Relaxed structures: P63/mmc BaNiO3(10-10) on I4/mmm Ba2ZrO4(110)

3 cells of BaNiO3(10-10) on 2 of Ba2ZrO4(110), with [1-213] along [1-1-1]; the film is strained by +2.7% and −3.7% in the plane and +1.0% along its normal. The learned potential PET-MAD placed the film on the substrate, for up to three pairs of terminations. DFT then relaxed up to 6 Å on each side of the interface, with the rest of the substrate held and the rest of the film rigid, and the same atoms of each slab alone.

The interface (58 Ba, 30 Ni, 146 O and 14 Zr atoms), relaxed in r2SCAN+rVV10:
248
Lattice="2.9569 6.7154 0 -8.8706 6.7154 0 0 0 60.48" pbc="T T F"
O -4.885 6.72 7.862
O 1.029 6.72 7.862
O 0.184 2.02 8.894
Ba -6.04 4.666 8.938
O -2.772 4.699 8.883
Ba -0.126 4.666 8.938
Zr -3.233 6.717 8.904
Zr 2.681 6.717 8.904
O -2.773 8.736 8.894
Ba -6.041 8.771 8.941
Ba -0.127 8.771 8.941
O -5.729 11.415 8.883
O -7.26 6.716 10.283
O -1.346 6.716 10.283
O -4.276 6.713 10.579
O 1.638 6.713 10.579
O -5.917 4.588 11.847
O -0.003 4.588 11.847
O -5.91 8.842 11.847
O 0.004 8.842 11.847
Ba 0.011 1.976 11.9
Ba -2.942 4.741 11.901
Zr -5.942 6.715 11.855
Zr -0.029 6.715 11.855
Ba -2.946 8.691 11.9
Ba -5.899 11.457 11.901
O -7.392 6.715 13.364
O -4.435 6.715 13.364
O -1.478 6.715 13.364
O 1.478 6.715 13.364
Zr 0 0 14.842
O 0 2.119 14.842
O -2.957 4.597 14.842
Ba -5.914 4.733 14.842
Ba 0 4.733 14.842
Zr -2.957 6.715 14.842
Ba -5.914 8.698 14.842
Ba 0 8.698 14.842
O -2.957 8.834 14.842
O -5.914 11.312 14.842
O -7.392 6.715 16.321
O -4.435 6.715 16.321
O -1.478 6.715 16.321
O 1.478 6.715 16.321
Ba 0 1.982 17.799
O -5.914 4.597 17.799
O 0 4.597 17.799
Ba -2.957 4.733 17.799
Zr -5.914 6.715 17.799
Zr 0 6.715 17.799
Ba -2.957 8.698 17.799
O -5.914 8.834 17.799
O 0 8.834 17.799
Ba -5.914 11.448 17.799
O -7.392 6.715 19.278
O -4.435 6.715 19.278
O -1.478 6.715 19.278
O 1.478 6.715 19.278
Zr 0 0 20.756
O 0 2.119 20.756
O -2.957 4.597 20.756
Ba -5.914 4.733 20.756
Ba 0 4.733 20.756
Zr -2.957 6.715 20.756
Ba -5.914 8.698 20.756
Ba 0 8.698 20.756
O -2.957 8.834 20.756
O -5.914 11.312 20.756
O -7.392 6.715 22.234
O -4.435 6.715 22.234
O -1.478 6.715 22.234
O 1.478 6.715 22.234
O -5.95 4.533 23.452
O -0.064 4.536 23.519
Ba -2.936 4.672 23.577
Ba -5.859 11.415 23.575
Ba 0.017 1.951 23.677
Ba -2.979 8.662 23.715
Zr -5.929 6.574 23.764
Zr -0.031 6.599 23.762
O -5.86 8.778 23.842
O -0.027 8.745 23.878
O -4.236 6.516 24.995
O 1.631 6.457 25.029
O -7.335 6.62 25.237
O -1.367 6.507 25.386
O 0.269 2.102 26.491
Ba -5.984 8.833 26.5
Zr 2.801 6.785 26.594
Ba -0.25 8.755 26.585
Zr -3.231 6.602 26.689
O -2.856 8.609 26.788
Ba -0.088 4.704 27.08
O -2.737 4.687 27.312
O -5.677 11.634 27.363
O -4.922 6.796 27.734
O 1.158 6.989 27.729
Ba -3.17 11.332 28.185
Ba 2.176 5.934 29.928
Ba -2.644 3.598 29.954
O -0.268 4.802 29.986
O -7.161 7.03 30.011
Ba -4.654 8.071 29.984
O -2.228 9.332 30.018
O -0.408 2.078 30.729
O -5.049 5.305 30.707
O -2.384 6.576 30.72
O -0.127 7.567 30.74
O -7.02 9.776 30.714
O -4.333 11.02 30.7
Ni 0.234 3.687 31.41
Ni -6.674 5.926 31.431
Ni -0.764 5.942 31.404
Ni -7.661 8.172 31.413
Ni -1.733 8.176 31.428
Ni -2.718 10.417 31.447
O -1.391 4.325 32.139
O -4.061 3.083 32.171
O 0.843 5.309 32.151
O -8.278 6.554 32.166
O -6.047 7.531 32.161
O -3.343 8.814 32.183
O 0.722 2.58 32.844
O -1.254 7.052 32.842
O -6.181 4.82 32.867
Ba -1.705 1.367 33.106
Ba -3.675 5.847 33.106
Ba -5.666 10.358 33.086
Ba -0.227 4.719 34.699
Ba -7.125 6.968 34.703
Ba -2.205 9.212 34.708
O -2.677 3.568 34.926
O 2.251 5.807 34.926
O -4.648 8.045 34.926
O -0.569 1.832 35.634
O -4.782 5.304 35.632
O -2.541 6.309 35.634
O 0.146 7.543 35.632
O -6.753 9.781 35.632
O -4.512 10.786 35.634
Ni -2.183 2.45 36.357
Ni -3.168 4.689 36.358
Ni -4.154 6.927 36.357
Ni 1.76 6.928 36.358
Ni -5.139 9.166 36.358
Ni -6.125 11.404 36.357
O -3.797 3.067 37.082
O -1.554 4.072 37.081
O 1.131 5.306 37.082
O -5.768 7.544 37.082
O -3.526 8.549 37.081
O -5.497 13.026 37.081
O -1.689 1.332 37.789
O -3.66 5.809 37.789
O -5.631 10.286 37.789
Ba 0.774 2.451 38
Ba -6.125 4.689 38
Ba -1.197 6.928 38
Ba -2.677 3.571 39.63
Ba 2.251 5.81 39.63
Ba -4.649 8.048 39.63
O -0.213 4.688 39.84
O -7.112 6.926 39.84
O -2.184 9.165 39.84
O -0.347 1.946 40.546
O -5.005 5.19 40.547
O -2.318 6.423 40.546
O -0.077 7.428 40.547
O -6.976 9.667 40.547
O -4.29 10.9 40.546
Ni 0.281 3.569 41.271
Ni -6.618 5.808 41.271
Ni -0.704 5.808 41.272
Ni -7.603 8.047 41.272
Ni -1.69 8.046 41.271
Ni -2.675 10.285 41.272
O -1.333 4.186 41.996
O 0.91 5.192 41.995
O -8.232 6.425 41.996
O -5.99 7.43 41.995
O -3.304 8.663 41.996
O -1.061 9.668 41.995
O 0.775 2.452 42.703
O -6.124 4.69 42.703
O -1.196 6.929 42.703
Ba -1.69 1.332 42.914
Ba -3.661 5.809 42.914
Ba -5.633 10.286 42.914
Ba -0.213 4.691 44.544
Ba -7.113 6.929 44.544
Ba -2.185 9.168 44.544
O -2.677 3.568 44.753
O 2.251 5.807 44.753
O -4.648 8.045 44.753
O -0.569 1.832 45.461
O -4.782 5.304 45.46
O -2.541 6.309 45.461
O 0.146 7.543 45.46
O -6.753 9.781 45.46
O -4.512 10.786 45.461
Ni -2.183 2.45 46.185
Ni -3.168 4.689 46.185
Ni -4.154 6.927 46.185
Ni 1.76 6.928 46.185
Ni -5.139 9.166 46.185
Ni -6.125 11.404 46.185
O -3.797 3.067 46.91
O -1.554 4.072 46.908
O 1.131 5.306 46.91
O -5.768 7.544 46.91
O -3.526 8.549 46.908
O -5.497 13.026 46.908
O -1.689 1.332 47.617
O -3.66 5.809 47.617
O -5.631 10.286 47.617
Ba 0.774 2.451 47.828
Ba -6.125 4.689 47.828
Ba -1.197 6.928 47.828
Ba -2.677 3.572 49.44
Ba 2.251 5.81 49.44
Ba -4.648 8.049 49.44
O -0.207 4.685 49.706
O -7.107 6.924 49.706
O -2.179 9.162 49.706
O -0.356 1.945 50.419
O -4.989 5.183 50.421
O -2.327 6.422 50.419
O -0.061 7.422 50.421
O -6.96 9.66 50.421
O -4.299 10.899 50.419
Ni 0.28 3.572 51.153
Ni -6.619 5.811 51.153
Ni -0.698 5.798 51.154
Ni -7.597 8.037 51.154
Ni -1.691 8.049 51.153
Ni -2.669 10.275 51.154
O -1.355 4.181 51.837
O 0.937 5.189 51.837
O -8.254 6.42 51.837
O -5.963 7.427 51.837
O -3.326 8.658 51.837
O -1.034 9.665 51.837
Ba -1.689 1.333 52.595
O 0.778 2.448 52.557
O -6.122 4.686 52.557
Ba -3.66 5.81 52.595
O -1.194 6.925 52.557
Ba -5.631 10.287 52.595

The strained slab of P63/mmc BaNiO3(10-10) alone (30 Ba, 30 Ni and 90 O atoms), relaxed in r2SCAN+rVV10:
150
Lattice="2.9569 6.7154 0 -8.8706 6.7154 0 0 0 35.84" pbc="T T F"
Ba -2.683 3.547 6.621
Ba 2.245 5.785 6.621
Ba -4.654 8.023 6.621
O -0.17 4.551 6.662
O -7.069 6.79 6.662
O -2.141 9.028 6.662
O -0.32 1.809 7.368
O -4.947 5.047 7.368
O -2.291 6.285 7.368
O -0.019 7.285 7.368
O -6.918 9.524 7.368
O -4.262 10.762 7.368
Ni 0.326 3.424 8.055
Ni -6.573 5.663 8.055
Ni -0.666 5.675 8.062
Ni -7.566 7.914 8.061
Ni -1.645 7.901 8.055
Ni -2.638 10.152 8.061
O -1.296 4.051 8.787
O 0.958 5.043 8.785
O -8.195 6.289 8.787
O -5.941 7.282 8.785
O -3.268 8.528 8.787
O -1.013 9.52 8.785
O 0.818 2.308 9.498
O -1.153 6.785 9.499
O -3.124 11.262 9.498
Ba -1.707 1.33 9.759
Ba -3.68 5.807 9.76
Ba -5.649 10.28 9.76
Ba -0.235 4.7 11.348
Ba -7.135 6.937 11.348
Ba -2.205 9.173 11.348
O -2.703 3.586 11.58
O 2.225 5.824 11.58
O -4.674 8.063 11.58
O -0.596 1.85 12.288
O -4.809 5.322 12.287
O -2.567 6.327 12.288
O 0.119 7.56 12.287
O -6.78 9.799 12.287
O -4.538 10.804 12.288
Ni -2.209 2.468 13.012
Ni -3.194 4.707 13.012
Ni -4.181 6.945 13.012
Ni 1.734 6.945 13.012
Ni -5.165 9.184 13.012
Ni -6.152 11.422 13.012
O -3.823 3.085 13.737
O -1.581 4.09 13.736
O 1.105 5.323 13.737
O -5.795 7.562 13.737
O -3.552 8.567 13.736
O -5.523 13.044 13.736
O -1.715 1.35 14.444
O -3.687 5.827 14.444
O -5.658 10.304 14.444
Ba 0.747 2.468 14.655
Ba -6.152 4.707 14.655
Ba -1.224 6.945 14.655
Ba -2.704 3.589 16.285
Ba 2.224 5.827 16.285
Ba -4.675 8.066 16.285
O -0.239 4.705 16.494
O -7.139 6.944 16.494
O -2.211 9.182 16.494
O -0.374 1.964 17.201
O -5.031 5.207 17.202
O -2.345 6.441 17.201
O -0.103 7.446 17.202
O -7.002 9.684 17.202
O -4.316 10.918 17.201
Ni 0.254 3.587 17.925
Ni -6.645 5.825 17.925
Ni -0.73 5.826 17.926
Ni -7.63 8.064 17.926
Ni -1.717 8.064 17.925
Ni -2.701 10.303 17.926
O 0.883 5.209 18.649
O -6.016 7.448 18.649
O -1.088 9.686 18.649
O -1.359 4.204 18.65
O -8.259 6.442 18.65
O -3.33 8.681 18.65
O 0.749 2.469 19.358
O -6.151 4.708 19.358
O -1.223 6.946 19.358
Ba -1.717 1.349 19.568
Ba -3.688 5.826 19.568
Ba -5.659 10.303 19.568
Ba -0.24 4.708 21.198
Ba -7.139 6.947 21.198
Ba -2.211 9.185 21.198
O -2.703 3.586 21.408
O 2.225 5.824 21.408
O -4.674 8.063 21.408
O -0.596 1.85 22.116
O -4.809 5.322 22.114
O -2.567 6.327 22.116
O 0.119 7.56 22.114
O -6.78 9.799 22.114
O -4.538 10.804 22.116
Ni -2.209 2.468 22.839
Ni -3.194 4.707 22.84
Ni -4.181 6.945 22.839
Ni 1.734 6.945 22.84
Ni -5.165 9.184 22.84
Ni -6.152 11.422 22.839
O -3.823 3.085 23.564
O -1.581 4.09 23.563
O 1.105 5.323 23.564
O -5.795 7.562 23.564
O -3.552 8.567 23.563
O -5.523 13.044 23.563
O -1.715 1.35 24.271
O -3.687 5.827 24.271
O -5.658 10.304 24.271
Ba 0.747 2.468 24.482
Ba -6.152 4.707 24.482
Ba -1.224 6.945 24.482
Ba -2.704 3.59 26.095
Ba 2.224 5.828 26.095
Ba -4.675 8.066 26.095
O -0.234 4.703 26.361
O -7.133 6.941 26.361
O -2.205 9.18 26.361
O -0.383 1.963 27.073
O -5.016 5.201 27.076
O -2.354 6.439 27.073
O -0.088 7.439 27.076
O -6.987 9.678 27.076
O -4.325 10.916 27.073
Ni 0.253 3.59 27.807
Ni -6.646 5.828 27.807
Ni -0.725 5.816 27.809
Ni -7.624 8.054 27.809
Ni -1.718 8.067 27.807
Ni -2.696 10.293 27.809
O -1.382 4.199 28.491
O 0.91 5.206 28.492
O -8.281 6.437 28.491
O -5.989 7.445 28.492
O -3.353 8.676 28.491
O -1.061 9.683 28.492
Ba -1.715 1.35 29.25
O 0.751 2.466 29.212
O -6.148 4.704 29.212
Ba -3.687 5.827 29.25
O -1.22 6.943 29.212
Ba -5.658 10.304 29.25
